Relaxed structures: P63/m Nb3Se4(10-10) on Fm-3m Ca(111)

2 cells of Nb3Se4(10-10) on 5 of Ca(111), with [0001] along [1-21]; the film is strained by −2.0% and −2.4% in the plane and +1.8% along its normal. The learned potential PET-MAD placed the film on the substrate, for up to three pairs of terminations. DFT then relaxed up to 6 Å on each side of the interface, with the rest of the substrate held and the rest of the film rigid, and the same atoms of each slab alone.

The interface (20 Ca, 24 Nb and 32 Se atoms), relaxed in r2SCAN+rVV10:
76
Lattice="0 6.8034 0 -9.8199 -3.4017 0 0 0 40.96" pbc="T T F"
Ca -7.857 0.012 6.654
Ca -3.929 0.012 6.654
Ca -0.001 0.012 6.654
Ca -5.893 3.413 6.654
Ca -1.965 3.413 6.654
Ca -7.854 -2.265 9.796
Ca -9.818 1.136 9.796
Ca -5.89 1.136 9.796
Ca -1.962 1.136 9.796
Ca -3.926 4.538 9.796
Ca -3.943 2.263 12.946
Ca -1.943 5.72 12.935
Ca -9.765 -1.138 12.969
Ca -5.878 -1.134 12.991
Ca -7.869 2.257 13.019
Ca -1.99 3.42 15.934
Ca -3.904 0.044 16.171
Ca -5.821 3.409 16.154
Ca -7.697 0.032 16.279
Ca -0.073 0.032 16.264
Se -8.822 -1.629 18.258
Se -8.787 1.762 18.262
Se -2.038 0.072 18.477
Se -5.68 0.074 18.659
Se -1.968 3.482 18.692
Se -5.753 3.484 18.936
Nb -3.871 1.797 19.334
Nb -3.87 5.158 19.345
Nb -8.195 0.062 20.108
Nb -8.218 3.477 20.125
Nb -0.668 1.761 20.276
Nb -0.661 5.194 20.273
Nb -4.89 0.077 21.319
Nb -4.868 3.479 21.392
Se -6.912 -1.62 21.742
Se -6.914 1.767 21.738
Se -2.992 1.765 21.743
Se -2.99 5.192 21.748
Se -0.042 0.073 22.114
Se -0.039 3.475 22.088
Nb -7.62 0.068 23.745
Nb -7.62 3.469 23.745
Se -5.045 0.099 24.137
Se -5.045 3.501 24.137
Se -8.884 -1.637 25.212
Se -8.884 1.765 25.212
Nb -6.31 -1.603 25.606
Nb -6.31 1.798 25.606
Se -4.01 1.8 27.162
Se -4.01 5.202 27.162
Se -6.947 0.083 27.608
Se -6.947 3.484 27.608
Se -0.997 0.088 27.699
Se -0.997 3.49 27.699
Nb -8.947 -1.611 28.063
Nb -8.947 1.791 28.063
Nb -3.395 0.098 29
Nb -3.395 3.5 29
Nb -5.625 -1.606 29.217
Nb -5.625 1.796 29.217
Nb -0.066 0.094 30.144
Nb -0.066 3.496 30.144
Se -8.015 -1.607 30.507
Se -8.015 1.795 30.507
Se -2.067 1.795 30.608
Se -2.067 5.197 30.608
Se -5.011 0.095 31.055
Se -5.011 3.497 31.055
Nb -2.731 0.094 32.622
Nb -2.731 3.496 32.622
Se -0.099 0.092 32.999
Se -0.099 3.494 32.999
Se -3.978 1.795 34.171
Se -3.978 5.197 34.171
Nb -1.497 1.796 34.324
Nb -1.497 5.198 34.324

The strained slab of P63/m Nb3Se4(10-10) alone (24 Nb and 32 Se atoms), relaxed in r2SCAN+rVV10:
56
Lattice="0 6.8034 0 -9.8199 -3.4017 0 0 0 30.24" pbc="T T F"
Se -8.767 -1.629 7.098
Se -8.767 1.773 7.099
Se -1.935 0.073 7.358
Se -1.935 3.475 7.358
Se -5.613 0.069 7.64
Se -5.613 3.471 7.641
Nb -3.762 1.771 8.186
Nb -3.762 5.173 8.186
Nb -8.078 0.073 8.912
Nb -8.079 3.475 8.912
Nb -0.649 1.772 9.023
Nb -0.649 5.174 9.024
Nb -4.827 0.078 10.181
Nb -4.827 3.479 10.18
Se -6.838 -1.629 10.552
Se -6.838 1.773 10.552
Se -2.925 1.778 10.609
Se -2.925 5.18 10.609
Se -9.773 -3.331 10.868
Se -9.773 0.07 10.868
Nb -7.586 0.064 12.553
Nb -7.586 3.466 12.553
Se -5.012 0.096 12.945
Se -5.012 3.498 12.945
Se -8.85 -1.64 14.019
Se -8.85 1.761 14.019
Nb -6.276 -1.607 14.414
Nb -6.276 1.795 14.414
Se -3.976 1.797 15.97
Se -3.976 5.198 15.97
Se -6.913 0.079 16.415
Se -6.913 3.481 16.415
Se -0.963 0.084 16.507
Se -0.963 3.486 16.507
Nb -8.913 -1.614 16.871
Nb -8.913 1.787 16.871
Nb -3.361 0.095 17.808
Nb -3.361 3.496 17.808
Nb -5.591 -1.609 18.025
Nb -5.591 1.792 18.025
Nb -0.032 0.091 18.952
Nb -0.032 3.493 18.952
Se -7.982 -1.61 19.315
Se -7.982 1.791 19.315
Se -2.033 1.792 19.416
Se -2.033 5.194 19.416
Se -4.978 0.092 19.862
Se -4.978 3.494 19.862
Nb -2.697 0.091 21.43
Nb -2.697 3.492 21.43
Se -0.065 0.088 21.807
Se -0.065 3.49 21.807
Se -3.945 1.791 22.979
Se -3.945 5.193 22.979
Nb -1.463 1.793 23.131
Nb -1.463 5.194 23.131
